Relaxed surfaces of Sc3Hf2N5 (R-3m)

Miller indices refer to the conventional cell with roughly a = 3.2 Å, c = 39.1 Å. A slab's termination, or an adsorbate's site, needn't be the most stable one. Unless it was free, the lattice is the bulk crystal's, which may come from another functional.

A (1 0 -1 10) slab (8 Hf, 20 N and 12 Sc atoms), relaxed in r2SCAN:
40
Lattice="3.186 0 0 0 15.9413 0 0 0 21.7943" pbc="T T F"
N 0 3.254 7.506
N 0 6.346 7.53
N 0 9.592 7.532
N 0 12.833 7.515
N 0 15.924 7.524
Sc 1.593 1.619 7.589
Hf 1.593 4.797 7.631
Sc 1.593 8.034 7.584
Sc 1.593 11.152 7.597
Hf 1.593 14.352 7.629
N 1.593 1.607 9.73
N 1.593 4.812 9.704
N 1.593 7.99 9.731
N 1.593 11.187 9.749
N 1.593 14.371 9.712
Hf 0 0.042 9.81
Sc 0 3.179 9.809
Hf 0 6.43 9.813
Sc 0 9.59 9.773
Sc 0 12.738 9.806
Hf 1.593 1.574 11.982
Sc 1.593 4.825 11.985
Hf 1.593 7.962 11.984
Sc 1.593 11.208 11.988
N 0 12.758 12.045
Sc 1.593 14.355 12.021
N 0 0.014 12.063
N 0 3.192 12.09
N 0 6.397 12.065
N 0 9.574 12.082
Hf 0 3.207 14.163
Sc 0 6.386 14.205
Hf 0 9.593 14.165
Sc 0 12.793 14.198
Sc 0 15.911 14.21
N 1.593 1.658 14.264
N 1.593 4.75 14.289
N 1.593 8.021 14.271
N 1.593 11.112 14.28
N 1.593 14.353 14.262

A (1 0 -1 10) slab with H added as an adsorbate (1 H, 16 Hf, 40 N and 24 Sc atoms), relaxed in r2SCAN with the first 40 atoms held:
81
Lattice="6.3721 0 0 0 15.9413 0 0 0 21.7943" pbc="T T F"
Sc 1.593 1.619 6.339
Sc 4.779 1.619 6.339
N 0 3.254 6.256
N 3.186 3.254 6.256
N 0 6.346 6.28
N 3.186 6.346 6.28
Sc 1.593 8.034 6.334
Sc 4.779 8.034 6.334
N 0 9.592 6.282
N 3.186 9.592 6.282
Sc 1.593 11.152 6.347
Sc 4.779 11.152 6.347
N 0 12.833 6.265
N 3.186 12.833 6.265
N 0 15.924 6.274
N 3.186 15.924 6.274
Hf 1.593 4.797 6.381
Hf 4.779 4.797 6.381
Hf 1.593 14.352 6.379
Hf 4.779 14.352 6.379
N 1.593 1.607 8.48
N 4.779 1.607 8.48
N 1.593 4.812 8.454
N 4.779 4.812 8.454
N 1.593 7.99 8.481
N 4.779 7.99 8.481
Sc 0 9.59 8.523
Sc 3.186 9.59 8.523
N 1.593 11.187 8.499
N 4.779 11.187 8.499
N 1.593 14.371 8.462
N 4.779 14.371 8.462
Hf 0 0.042 8.56
Hf 3.186 0.042 8.56
Sc 0 3.179 8.559
Sc 3.186 3.179 8.559
Hf 0 6.43 8.563
Hf 3.186 6.43 8.563
Sc 0 12.738 8.556
Sc 3.186 12.738 8.556
Hf 1.593 1.575 10.737
Hf 4.779 1.575 10.737
Sc 1.592 4.835 10.74
Sc 4.78 4.835 10.74
N 0 0.018 10.812
N 3.186 0.018 10.814
N 0 3.195 10.841
N 3.186 3.196 10.839
N 0 6.409 10.817
N 3.186 6.411 10.806
Hf 1.571 7.996 10.757
Hf 4.801 7.996 10.757
N 0 9.562 10.792
N 3.186 9.576 10.842
Sc 1.571 11.183 10.757
Sc 4.801 11.183 10.757
N 0 12.757 10.801
N 3.186 12.762 10.791
Sc 1.594 14.346 10.774
Sc 4.778 14.346 10.774
Hf 0 3.214 12.914
Hf 3.186 3.215 12.914
Hf 3.186 9.601 12.935
Sc 3.186 12.784 12.944
N 1.593 1.661 13.006
N 4.78 1.661 13.006
N 1.594 4.754 13.03
N 4.778 4.754 13.03
Sc 0 6.399 12.968
Sc 3.186 6.396 12.952
N 1.603 8.016 12.993
N 4.769 8.016 12.993
N 1.602 11.122 13.014
N 4.77 11.122 13.014
Sc 0 12.795 12.96
N 1.592 14.357 13.006
N 4.78 14.357 13.006
Sc 0 15.911 12.964
Sc 3.186 15.909 12.964
Hf 0 9.608 13.192
H 0 9.511 15.092

A (1 0 -1 10) slab with H added as an adsorbate (1 H, 16 Hf, 40 N and 24 Sc atoms), relaxed in r2SCAN with the first 40 atoms held:
81
Lattice="6.3721 0 0 0 15.9413 0 0 0 21.7943" pbc="T T F"
Sc 1.593 1.619 6.339
Sc 4.779 1.619 6.339
N 0 3.254 6.256
N 3.186 3.254 6.256
N 0 6.346 6.28
N 3.186 6.346 6.28
Sc 1.593 8.034 6.334
Sc 4.779 8.034 6.334
N 0 9.592 6.282
N 3.186 9.592 6.282
Sc 1.593 11.152 6.347
Sc 4.779 11.152 6.347
N 0 12.833 6.265
N 3.186 12.833 6.265
N 0 15.924 6.274
N 3.186 15.924 6.274
Hf 1.593 4.797 6.381
Hf 4.779 4.797 6.381
Hf 1.593 14.352 6.379
Hf 4.779 14.352 6.379
N 1.593 1.607 8.48
N 4.779 1.607 8.48
N 1.593 4.812 8.454
N 4.779 4.812 8.454
N 1.593 7.99 8.481
N 4.779 7.99 8.481
Sc 0 9.59 8.523
Sc 3.186 9.59 8.523
N 1.593 11.187 8.499
N 4.779 11.187 8.499
N 1.593 14.371 8.462
N 4.779 14.371 8.462
Hf 0 0.042 8.56
Hf 3.186 0.042 8.56
Sc 0 3.179 8.559
Sc 3.186 3.179 8.559
Hf 0 6.43 8.563
Hf 3.186 6.43 8.563
Sc 0 12.738 8.556
Sc 3.186 12.738 8.556
Hf 1.593 1.574 10.734
Hf 4.779 1.574 10.734
Sc 1.593 4.828 10.734
Sc 4.779 4.827 10.733
N 3.187 0.018 10.809
N 6.371 0.018 10.809
N 0 3.192 10.837
N 3.186 3.192 10.837
N 0.001 6.402 10.804
N 3.185 6.402 10.804
Hf 1.593 7.996 10.766
Hf 4.779 7.989 10.768
Sc 1.593 11.181 10.771
Sc 4.779 11.195 10.763
N 0.009 12.764 10.786
N 3.177 12.764 10.786
Sc 1.593 14.349 10.77
Sc 4.779 14.353 10.765
N 3.187 9.568 10.884
N 6.371 9.568 10.884
Hf 0 3.209 12.911
Hf 3.186 3.209 12.911
Sc 3.188 6.383 12.947
Sc 6.371 6.383 12.947
N 4.779 7.916 12.9
N 4.779 11.219 12.907
Sc 3.195 12.799 12.937
Sc 6.363 12.799 12.937
N 1.593 1.659 13.005
N 4.779 1.659 13.006
N 1.593 4.742 13.028
N 4.779 4.741 13.028
N 1.593 14.37 13
N 4.779 14.369 13.002
Sc 0.001 15.911 12.961
Sc 3.185 15.911 12.961
N 1.593 8.031 13.057
Hf 3.233 9.607 13.08
Hf 6.325 9.607 13.08
N 1.593 11.103 13.079
H 4.779 9.552 14.657
